Relaxed surfaces of Na2Si4O9 (P21/c)

Miller indices refer to the conventional cell with roughly a = 4.9 Å, b = 12.4 Å, c = 13.1 Å, beta = 108.2°. A slab's termination, or an adsorbate's site, needn't be the most stable one. Unless it was free, the lattice is the bulk crystal's, which may come from another functional.

A (011) slab (16 Na, 72 O and 32 Si atoms), relaxed in r2SCAN+rVV10:
120
Lattice="4.8955 0 0 -0.7928 17.5677 0 0 0 32.2414" pbc="T T F"
Na 2.153 10.042 7.495
O -0.295 10.521 7.534
O -0.29 15.693 7.519
Na 2.189 16.17 7.465
O -0.051 13.11 8.401
Si -0.485 11.565 8.697
Si -0.484 14.657 8.691
Na -0.021 17.426 9.103
O 3.146 0.045 9.197
O 2.386 8.627 9.238
Na -0.148 8.796 9.159
O 2.84 11.59 9.192
O 2.841 14.637 9.186
O 0.346 4.337 9.461
O 2.413 2.567 9.553
O 3.188 6.109 9.587
O 0.401 10.99 9.991
O 0.401 15.237 9.981
Si 3.319 1.307 10.12
O -0.002 1.802 10.107
Si 1.021 3.059 10.2
Si 4.578 5.604 10.229
O 0.703 6.861 10.166
Si 2.269 7.36 10.162
Si 1.829 11.598 10.458
Si 1.828 14.63 10.452
O 1.497 13.114 10.891
O 2.926 1.051 11.695
O 1.368 3.478 11.717
O 4.274 5.172 11.749
O 2.73 7.606 11.722
O 2.478 10.849 11.743
O 2.467 15.382 11.738
O 3.469 13.119 12.607
Si 3.118 11.602 13.03
Si 3.086 14.629 13.034
Si 3.369 1.283 13.248
O 0.037 1.78 13.222
Si 1.054 3.037 13.237
Si -0.252 5.601 13.261
O 0.772 6.855 13.262
Si 2.339 7.355 13.285
O -0.383 10.958 13.543
O -0.415 15.275 13.542
O 2.463 2.541 13.863
O 3.238 6.091 13.899
O 0.401 4.312 13.999
O 3.216 0.079 14.263
O 2.539 8.55 14.305
O 2.086 11.611 14.277
O 2.048 14.627 14.278
Na 0.002 17.562 14.53
Na 0.083 8.641 14.595
Si 0.532 11.563 14.795
Si 0.489 14.664 14.798
O 0.069 13.107 15.076
O 0.397 10.53 15.984
O 0.308 15.69 15.988
Na 2.858 10.281 16.054
Na 2.76 15.965 16.064
Na 2.929 1.43 16.178
Na 2.83 7.114 16.187
O 0.484 1.705 16.254
O 0.396 6.865 16.257
O 0.724 4.288 17.165
Si 0.303 2.731 17.443
Si 0.261 5.832 17.446
Na 0.71 8.754 17.646
Na -0.002 17.401 17.711
O 3.149 8.845 17.937
O 3.64 2.768 17.963
O 3.602 5.784 17.964
O 2.473 17.316 17.979
O 0.392 13.083 18.243
O 2.45 11.304 18.343
O 3.225 14.854 18.378
O 1.208 2.12 18.699
O 1.175 6.437 18.699
Si 3.349 10.04 18.956
O 0.021 10.54 18.979
Si 1.045 11.794 18.98
Si -0.261 14.358 19.004
O 0.756 15.615 19.019
Si 2.319 16.112 18.994
Si 2.602 2.766 19.208
Si 2.571 5.793 19.211
O 2.22 4.276 19.634
O 3.222 2.013 20.503
O 3.21 6.546 20.498
O 2.958 9.789 20.519
O 1.414 12.223 20.493
O -0.575 13.917 20.525
O 2.763 16.344 20.546
O 4.191 4.281 21.35
Si 3.861 2.765 21.79
Si 3.859 5.797 21.784
Si 1.111 11.791 22.013
Si -0.229 14.336 22.041
Si 3.419 10.035 22.08
O 0.09 10.534 22.076
O 0.795 15.593 22.134
Si 2.369 16.088 22.122
O 0.391 2.158 22.261
O 0.392 6.405 22.25
O 2.501 11.286 22.654
O 3.276 14.828 22.688
O 0.446 13.058 22.78
O 2.848 5.805 23.05
O 3.302 8.768 23.003
O 2.542 17.35 23.044
O 2.847 2.758 23.055
Na 0.941 8.599 23.082
Na 0.021 17.536 23.139
Si 1.278 5.83 23.544
Si 1.277 2.738 23.551
O 0.844 4.285 23.84
O 1.083 1.702 24.722
O 1.088 6.874 24.707
Na 3.535 7.353 24.747
Na 3.5 1.225 24.776

A (100) slab (24 Na, 108 O and 48 Si atoms), relaxed in r2SCAN+rVV10 with the first 60 atoms held:
180
Lattice="12.3917 0 0 0 13.1111 0 0 0 28.0393" pbc="T T F"
Na 5.137 6.143 12.06
Na 1.059 12.699 12.06
O 5.957 1.248 12.193
O 2.799 5.135 12.192
O 0.239 7.803 12.193
O 3.397 11.691 12.192
O 7.564 6.042 12.339
O 11.024 12.598 12.339
O 8.558 0.692 12.479
Si 9.131 5.88 12.471
O 10.029 7.247 12.479
Si 9.456 12.436 12.471
Si 12.241 2.581 12.779
Si 6.347 9.137 12.779
O 0.613 3.999 12.886
O 5.583 10.555 12.886
Si 7.271 1.396 13.203
Si 11.317 7.952 13.203
Na 5.073 3.378 13.415
Na 1.123 9.934 13.415
O 0.741 1.431 13.486
O 10.796 2.738 13.5
Si 1.984 4.606 13.487
O 5.455 7.987 13.486
O 7.791 9.294 13.5
Si 4.212 11.162 13.487
O 7.388 2.93 13.568
O 11.2 9.486 13.568
O 9.528 5.071 13.845
O 9.06 11.627 13.845
O 2.864 3.444 14.195
O 3.332 10 14.195
O 5.004 5.586 14.471
O 1.595 5.777 14.539
O 1.192 12.141 14.471
O 4.601 12.333 14.539
O 6.937 0.529 14.554
Si 10.408 3.91 14.552
Na 7.319 5.138 14.625
O 11.651 7.085 14.554
Si 8.18 10.465 14.552
Na 11.269 11.693 14.625
Si 1.075 0.564 14.836
Si 5.121 7.119 14.836
O 11.779 4.516 15.153
O 6.809 11.072 15.153
Si 0.151 5.934 15.261
Si 6.045 12.49 15.261
O 2.362 1.268 15.56
Si 3.26 2.635 15.568
O 3.833 7.824 15.56
Si 2.935 9.191 15.568
O 4.828 2.473 15.7
O 1.368 9.029 15.7
O 12.153 0.712 15.847
O 9.593 3.38 15.848
O 6.435 7.268 15.847
O 8.995 9.936 15.848
Na 7.255 2.372 15.98
Na 11.333 8.928 15.98
O 11.169 1.22 7.4
Na 1.066 1.532 7.403
O 7.418 7.776 7.4
Na 5.13 8.087 7.403
O 2.84 0.251 7.609
O 3.356 6.807 7.609
O 8.412 1.62 7.679
O 10.176 8.176 7.679
O 6.352 3.46 7.849
O 12.236 10.015 7.849
Si 9.773 0.863 7.898
Si 8.814 7.419 7.898
O 0.915 5.756 8.1
O 5.281 12.311 8.1
Na 4.903 5.055 8.224
Na 1.293 11.61 8.224
Si 7.403 2.619 8.594
Si 11.185 9.175 8.594
O 10.881 4.603 8.731
Si 2.358 6.368 8.717
O 7.707 11.158 8.731
Si 3.838 12.924 8.717
O 8.872 6.21 8.961
O 9.715 12.766 8.961
O 0.695 3.341 9.073
Si 0.058 4.843 9.109
O 5.501 9.897 9.073
Si 6.137 11.399 9.109
O 8.522 3.582 9.394
O 10.065 10.137 9.394
Si 9.534 4.814 9.575
O 2.97 5.049 9.552
Si 9.053 11.369 9.575
O 3.226 11.604 9.552
O 1.124 0.745 9.786
O 6.937 1.643 9.836
O 5.072 7.301 9.786
O 11.651 8.198 9.836
O 4.374 0.872 9.899
O 1.822 7.427 9.899
Si 1.107 2.252 10.229
Si 5.089 8.808 10.229
Na 11.393 0.38 10.304
Na 7.194 6.935 10.304
O 0.005 5.691 10.518
O 6.191 12.247 10.518
Si 5.819 0.744 10.623
Si 0.377 7.299 10.623
Si 3.336 4.227 10.904
Si 2.859 10.782 10.904
O 2.425 2.856 10.959
O 3.771 9.411 10.959
O 4.895 4.044 11.135
O 1.301 10.6 11.135
O 12.127 2.303 11.208
O 9.666 5.01 11.165
O 6.461 8.859 11.208
O 8.921 11.565 11.165
Na 7.127 3.728 11.39
Na 11.461 10.284 11.39
Na 5.265 4.787 16.649
Na 0.931 11.343 16.649
O 0.265 6.212 16.831
O 5.931 12.768 16.831
O 2.725 3.506 16.874
O 7.497 4.471 16.904
O 3.471 10.062 16.874
O 11.09 11.027 16.904
Si 9.055 4.289 17.135
O 9.967 5.66 17.08
Si 9.532 10.844 17.135
O 8.62 12.215 17.08
Si 12.015 1.216 17.417
Si 6.573 7.772 17.417
O 12.387 2.824 17.521
O 6.201 9.38 17.521
Na 5.198 1.58 17.735
Na 0.998 8.136 17.735
Si 11.285 6.263 17.81
Si 7.303 12.819 17.81
O 10.57 1.088 18.14
O 8.018 7.644 18.14
O 0.741 0.317 18.204
O 5.455 6.873 18.204
O 7.32 1.215 18.254
O 11.268 7.77 18.254
O 9.422 3.467 18.488
Si 2.858 3.702 18.465
O 9.166 10.022 18.488
Si 3.338 10.257 18.465
O 3.87 4.934 18.646
O 2.326 11.489 18.646
Si 12.333 3.672 18.93
Si 6.254 10.228 18.93
O 11.696 5.174 18.966
O 6.891 11.73 18.966
O 3.52 2.306 19.078
O 2.676 8.861 19.078
Si 10.033 2.147 19.322
O 1.511 3.913 19.309
Si 8.554 8.703 19.322
O 4.685 10.468 19.309
Si 4.989 5.896 19.445
Si 1.207 12.452 19.445
Na 7.489 3.461 19.815
Na 11.098 10.016 19.815
O 11.477 2.76 19.94
O 7.111 9.315 19.94
Si 3.577 1.097 20.142
Si 2.619 7.652 20.142
O 6.04 5.056 20.191
O 0.156 11.611 20.191
O 2.216 0.34 20.361
O 9.036 1.709 20.43
O 3.98 6.895 20.361
O 9.552 8.264 20.43
Na 7.261 0.428 20.637
O 4.973 0.74 20.639
Na 11.326 6.984 20.637
O 1.222 7.295 20.639

A (10-2) slab (24 Na, 108 O and 48 Si atoms), relaxed in r2SCAN+rVV10 with the first 80 atoms held:
180
Lattice="12.3917 0 0 0 13.6904 0 0 0 29.5751" pbc="T T F"
O 0.741 3.391 11.863
O 5.455 10.236 11.863
Na 1.059 1.069 12.068
Na 5.137 7.915 12.068
O 11.024 1.185 12.342
O 9.593 6.426 12.272
O 7.564 8.03 12.342
O 8.995 13.271 12.272
Si 9.456 1.156 12.549
Si 9.131 8.001 12.549
Si 3.26 5.69 12.573
Si 2.935 12.535 12.573
O 3.397 0.419 12.85
O 4.828 5.66 12.78
O 2.799 7.265 12.85
O 1.368 12.505 12.78
Na 7.255 5.776 13.054
Na 11.333 12.621 13.054
O 6.937 3.454 13.259
O 11.651 10.299 13.259
Si 1.075 3.672 13.443
Si 5.121 10.517 13.443
O 2.362 4.681 13.496
O 3.833 11.526 13.496
O 5.583 0.057 14.131
O 9.06 1.495 14.107
O 4.601 2.485 14.137
O 12.153 4.467 14.084
O 0.613 6.903 14.131
O 9.528 8.34 14.107
O 1.595 9.33 14.137
O 6.435 11.312 14.084
Si 4.212 0.911 14.16
O 1.192 2.298 14.217
Si 1.984 7.756 14.16
O 5.004 9.143 14.217
Na 11.269 2.074 14.634
Si 6.045 3.09 14.56
Na 7.319 8.919 14.634
Si 0.151 9.936 14.56
Na 5.073 6.806 14.941
Na 1.123 13.651 14.941
Si 12.241 5.789 15.015
Si 6.347 12.634 15.015
Si 8.18 1.123 15.415
O 6.809 1.977 15.444
O 10.796 6.394 15.439
O 7.388 6.581 15.358
Si 10.408 7.969 15.415
O 11.779 8.822 15.444
O 7.791 13.239 15.439
O 11.2 13.426 15.358
O 3.332 0.539 15.468
O 5.957 4.412 15.491
O 2.864 7.384 15.468
O 0.239 11.257 15.491
O 8.558 4.199 16.079
Si 7.271 5.208 16.132
O 10.029 11.044 16.079
Si 11.317 12.053 16.132
O 0.741 5.425 16.316
O 5.455 12.27 16.316
Na 1.059 3.103 16.521
Na 5.137 9.949 16.521
O 8.995 1.615 16.725
O 9.593 8.46 16.725
O 11.024 3.219 16.795
O 7.564 10.064 16.795
Si 2.935 0.878 17.026
Si 9.456 3.19 17.002
Si 3.26 7.724 17.026
Si 9.131 10.035 17.002
O 1.368 0.849 17.233
O 4.828 7.694 17.233
O 3.397 2.453 17.303
O 2.799 9.299 17.303
Na 11.333 0.965 17.507
Na 7.255 7.81 17.507
O 6.937 5.488 17.712
O 11.651 12.334 17.712
O 4.029 3.542 6.759
O 2.167 10.387 6.759
Na 5.135 5.567 6.886
Na 1.061 12.412 6.886
Si 2.858 3.6 7.746
Si 3.338 10.446 7.746
O 0.043 0.353 7.931
O 6.153 7.198 7.931
O 1.812 2.496 8.124
O 4.384 9.341 8.124
O 2.782 5.065 8.449
O 3.414 11.91 8.449
Si 0.824 1.316 8.916
Si 5.372 8.161 8.916
O 4.872 0.291 9.622
O 0.601 4.675 9.639
O 1.324 7.136 9.622
O 5.595 11.52 9.639
O 12.036 2.275 9.689
Si 1.905 5.613 9.741
O 6.552 9.12 9.689
Si 4.291 12.459 9.741
Na 10.786 0.035 9.842
Na 7.802 6.88 9.842
O 7.675 0.104 9.934
O 10.913 6.95 9.934
O 1.665 0.569 10.02
O 4.531 7.414 10.02
Si 6.194 0.69 10.493
Na 5.197 5.254 10.471
Si 0.002 7.535 10.493
Na 0.999 12.099 10.471
Si 12.198 3.611 10.569
Si 6.39 10.456 10.569
O 6.153 2.248 10.895
O 7.362 4.622 10.948
O 0.043 9.093 10.895
O 11.226 11.468 10.948
O 10.802 4.369 10.995
O 2.841 5.325 11.014
O 7.785 11.214 10.995
O 3.355 12.171 11.014
Si 10.803 5.958 11.289
Si 7.784 12.804 11.289
Si 7.306 3.209 11.65
Si 11.282 10.055 11.65
O 8.613 2.219 11.652
O 9.974 9.064 11.652
O 12.289 6.49 11.776
O 6.299 13.336 11.776
O 6.093 2.389 17.8
O 0.103 9.234 17.8
Si 1.11 5.67 17.926
O 2.417 6.66 17.923
Si 5.086 12.515 17.926
O 3.778 13.505 17.923
Si 4.607 2.921 18.286
Si 1.589 9.766 18.286
O 9.037 3.554 18.561
O 1.166 4.257 18.627
O 4.606 4.51 18.58
O 9.551 10.399 18.561
O 5.03 11.102 18.627
O 1.589 11.355 18.58
O 12.349 6.631 18.68
O 6.239 13.477 18.68
Si 6.002 5.269 19.007
Si 0.194 12.114 19.007
Si 6.198 1.344 19.082
Na 11.393 3.625 19.104
Si 12.39 8.19 19.082
Na 7.195 10.47 19.104
O 10.727 1.465 19.555
O 4.717 1.93 19.641
O 7.861 8.311 19.555
O 1.479 8.775 19.641
Na 1.606 1.999 19.733
Na 4.59 8.844 19.733
Si 8.101 3.266 19.834
Si 10.487 10.111 19.834
O 6.797 4.204 19.936
O 5.84 6.604 19.886
O 11.791 11.049 19.936
O 0.356 13.449 19.886
O 7.52 1.743 19.953
O 11.068 8.588 19.953
Si 11.568 0.718 20.659
Si 7.02 7.563 20.659
O 8.978 3.814 21.126
O 9.61 10.66 21.126
O 8.008 6.383 21.451
O 10.579 13.228 21.451
O 12.349 1.681 21.644
O 6.238 8.526 21.644
Si 9.054 5.279 21.829
Si 9.534 12.124 21.829
Na 11.331 3.313 22.689
Na 7.257 10.158 22.689
O 10.225 5.337 22.816
O 8.362 12.182 22.816

A (10-2) slab (40 Na, 180 O and 80 Si atoms), relaxed in r2SCAN+rVV10 with the first 80 atoms held:
300
Lattice="12.3917 0 0 0 13.6904 0 0 0 38.4809" pbc="T T F"
O 0.741 5.425 16.316
O 5.455 12.27 16.316
Na 1.059 3.103 16.521
Na 5.137 9.949 16.521
O 8.995 1.615 16.725
O 9.593 8.46 16.725
O 11.024 3.219 16.795
O 7.564 10.064 16.795
Si 2.935 0.878 17.026
Si 9.456 3.19 17.002
Si 3.26 7.724 17.026
Si 9.131 10.035 17.002
O 1.368 0.849 17.233
O 4.828 7.694 17.233
O 3.397 2.453 17.303
O 2.799 9.299 17.303
Na 11.333 0.965 17.507
Na 7.255 7.81 17.507
O 6.937 5.488 17.712
O 11.651 12.334 17.712
Si 1.075 5.706 17.896
O 2.362 6.715 17.949
Si 5.121 12.551 17.896
O 3.833 13.56 17.949
O 12.153 6.501 18.537
O 6.435 13.346 18.537
O 5.583 2.091 18.584
Si 4.212 2.945 18.613
O 9.06 3.529 18.56
O 4.601 4.519 18.589
O 0.613 8.937 18.584
Si 1.984 9.79 18.613
O 9.528 10.374 18.56
O 1.595 11.364 18.589
O 1.192 4.332 18.67
O 5.004 11.178 18.67
Si 6.045 5.124 19.013
Si 0.151 11.97 19.013
Na 11.269 4.108 19.087
Na 7.319 10.953 19.087
Na 1.123 1.994 19.394
Na 5.073 8.84 19.394
Si 6.347 0.978 19.468
Si 12.241 7.823 19.468
O 11.2 1.77 19.811
O 7.388 8.615 19.811
O 7.791 1.583 19.891
O 3.332 2.573 19.921
Si 8.18 3.157 19.868
O 6.809 4.011 19.897
O 5.957 6.446 19.944
O 10.796 8.428 19.891
O 2.864 9.418 19.921
Si 10.408 10.003 19.868
O 11.779 10.856 19.897
O 0.239 13.291 19.944
O 8.558 6.233 20.532
O 10.029 13.078 20.532
Si 11.317 0.397 20.585
Si 7.271 7.242 20.585
O 5.455 0.614 20.769
O 0.741 7.459 20.769
Na 1.059 5.138 20.974
Na 5.137 11.983 20.974
O 8.995 3.649 21.178
O 11.024 5.253 21.248
O 9.593 10.494 21.178
O 7.564 12.099 21.248
Si 2.935 2.912 21.479
Si 9.456 5.224 21.455
Si 3.26 9.758 21.479
Si 9.131 12.069 21.455
O 1.368 2.883 21.686
O 4.828 9.728 21.686
O 3.397 4.487 21.756
O 2.799 11.333 21.756
Na 11.333 2.999 21.96
Na 7.255 9.844 21.96
O 11.651 0.677 22.165
O 6.937 7.522 22.165
O 4.054 3.516 6.744
O 2.142 10.361 6.744
Na 5.154 5.537 6.91
Na 1.042 12.382 6.91
Si 2.901 3.584 7.751
Si 3.295 10.429 7.751
O 0.108 0.305 8.047
O 6.088 7.15 8.047
O 1.832 2.5 8.122
O 4.364 9.345 8.122
O 2.869 5.047 8.467
O 3.327 11.893 8.467
Si 0.86 1.348 8.976
Si 5.336 8.193 8.976
O 4.769 0.322 9.55
O 0.669 4.702 9.644
O 1.427 7.167 9.55
O 5.527 11.547 9.644
O 12.044 2.327 9.668
Si 1.972 5.637 9.728
O 6.543 9.172 9.668
Si 4.224 12.482 9.728
O 7.546 0.137 9.773
O 11.041 6.982 9.773
Na 10.794 0.022 9.856
Na 7.793 6.868 9.856
O 1.714 0.693 10.125
O 4.482 7.538 10.125
Si 6.11 0.764 10.366
Si 0.086 7.609 10.366
Na 5.18 5.378 10.452
Na 1.016 12.224 10.452
Si 12.229 3.651 10.559
Si 6.358 10.496 10.559
O 6.153 2.339 10.679
O 0.042 9.184 10.679
O 10.857 4.46 10.949
O 7.343 4.71 10.869
O 7.731 11.306 10.949
O 11.244 11.555 10.869
O 2.865 5.355 11.028
O 3.331 12.201 11.028
Si 10.886 6.061 11.164
Si 7.701 12.906 11.164
Si 7.284 3.267 11.503
Si 11.303 10.112 11.503
O 8.632 2.333 11.574
O 9.956 9.179 11.574
O 12.34 6.64 11.711
O 6.248 13.485 11.711
O 0.715 3.393 11.887
O 5.481 10.238 11.887
O 9.645 6.568 12.049
O 8.943 13.413 12.049
Na 1.077 1.149 12.186
Na 5.119 7.994 12.186
O 11.024 1.221 12.323
O 7.564 8.067 12.323
Si 9.457 1.258 12.481
Si 9.13 8.103 12.481
Si 3.241 5.736 12.59
Si 2.954 12.581 12.59
O 4.806 5.722 12.809
O 1.389 12.567 12.809
O 3.438 0.456 12.853
O 2.758 7.301 12.853
Na 7.221 5.819 13.004
Na 11.367 12.665 13.004
O 6.816 3.415 13.081
O 11.771 10.26 13.081
Si 1.049 3.721 13.457
O 2.34 4.721 13.5
Si 5.147 10.566 13.457
O 3.856 11.566 13.5
O 9.047 1.501 14.053
O 12.124 4.54 14.06
O 9.54 8.346 14.053
O 6.464 11.385 14.06
Si 4.199 0.951 14.19
O 4.57 2.528 14.17
Si 1.997 7.796 14.19
O 1.626 9.373 14.17
O 5.572 0.134 14.253
O 1.16 2.363 14.26
O 0.623 6.979 14.253
O 5.035 9.208 14.26
Si 6.048 3.127 14.473
Si 0.148 9.972 14.473
Na 11.255 2.073 14.644
Na 7.333 8.919 14.644
Si 12.235 5.826 15.038
Na 5.096 6.805 14.972
Si 6.352 12.671 15.038
Na 1.1 13.65 14.972
Si 8.19 1.158 15.389
O 6.858 2.064 15.379
O 6.013 4.467 15.391
O 10.788 6.431 15.444
O 7.428 6.621 15.38
Si 10.397 8.003 15.389
O 11.729 8.909 15.379
O 0.183 11.312 15.391
O 7.8 13.276 15.444
O 11.16 13.466 15.38
O 3.286 0.551 15.463
O 2.909 7.396 15.463
O 8.58 4.218 16.081
Si 7.297 5.231 16.124
O 10.008 11.063 16.081
Si 11.291 12.076 16.124
Si 5.095 0.871 22.357
O 3.812 1.884 22.4
Si 1.101 7.716 22.357
O 2.384 8.73 22.4
O 9.105 5.551 23.018
O 4.592 6.516 23.037
O 9.482 12.397 23.018
O 1.604 13.361 23.037
O 6.379 1.635 23.09
O 5.533 4.038 23.102
Si 4.201 4.944 23.092
O 1.232 6.327 23.1
O 12.208 8.48 23.09
O 0.662 10.884 23.102
Si 1.994 11.789 23.092
O 4.964 13.172 23.1
Si 0.157 0.276 23.443
Si 6.039 7.122 23.443
Na 11.291 6.142 23.508
Na 7.296 12.988 23.508
Na 1.137 4.029 23.837
Na 5.059 10.874 23.837
Si 6.344 2.975 24.008
Si 12.243 9.82 24.008
O 11.231 3.739 24.221
O 6.819 5.969 24.228
O 7.356 10.585 24.221
O 11.768 12.814 24.228
O 7.822 3.574 24.311
Si 8.193 5.151 24.291
O 10.765 10.419 24.311
Si 10.395 11.996 24.291
O 0.268 1.563 24.421
O 3.345 4.602 24.428
O 5.928 8.408 24.421
O 2.851 11.447 24.428
O 10.051 1.381 24.981
Si 11.343 2.381 25.024
O 8.536 8.227 24.981
Si 7.244 9.226 25.024
O 5.575 2.687 25.4
O 0.621 9.532 25.4
Na 5.171 0.283 25.477
Na 1.025 7.128 25.477
O 8.954 5.646 25.628
O 9.633 12.492 25.628
O 7.585 0.38 25.672
O 11.002 7.225 25.672
Si 9.15 0.366 25.891
Si 9.437 7.211 25.891
Si 2.934 4.844 26
Si 3.261 11.69 26
O 1.368 4.881 26.158
O 4.828 11.726 26.158
Na 11.315 4.953 26.295
Na 7.273 11.799 26.295
O 3.449 6.379 26.432
O 2.747 13.225 26.432
O 11.676 2.709 26.594
O 6.911 9.554 26.594
O 6.144 6.308 26.77
O 0.052 13.153 26.77
O 3.76 3.769 26.907
O 2.436 10.614 26.907
Si 5.107 2.836 26.978
Si 1.089 9.681 26.978
Si 1.505 0.041 27.317
Si 4.691 6.886 27.317
O 9.527 0.747 27.453
O 1.535 1.642 27.532
O 9.061 7.592 27.453
O 4.661 8.487 27.532
O 5.049 1.393 27.612
O 1.147 8.238 27.612
O 6.238 3.763 27.802
O 12.349 10.608 27.802
Si 0.162 2.451 27.922
Si 6.034 9.296 27.922
Na 7.212 0.724 28.029
Na 11.376 7.569 28.029
Si 6.282 5.338 28.115
Si 12.306 12.183 28.115
O 10.678 5.409 28.356
O 7.91 12.254 28.356
Na 1.598 6.08 28.625
Na 4.598 12.925 28.625
O 4.845 5.966 28.708
O 1.35 12.811 28.708
Si 10.42 0.465 28.753
O 11.723 1.401 28.837
O 0.347 3.775 28.813
Si 8.168 7.311 28.753
O 6.864 8.246 28.837
O 5.848 10.62 28.813
O 7.622 5.78 28.931
O 10.965 12.626 28.931
Si 11.532 4.754 29.505
Si 7.056 11.6 29.505
O 9.523 1.055 30.014
O 9.065 7.9 30.014
O 10.559 3.602 30.359
O 12.283 5.797 30.434
O 8.028 10.448 30.359
O 6.304 12.642 30.434
Si 9.49 2.519 30.73
Si 9.097 9.364 30.73
Na 7.238 0.565 31.57
Na 11.35 7.41 31.57
O 8.338 2.586 31.737
O 10.25 9.432 31.737
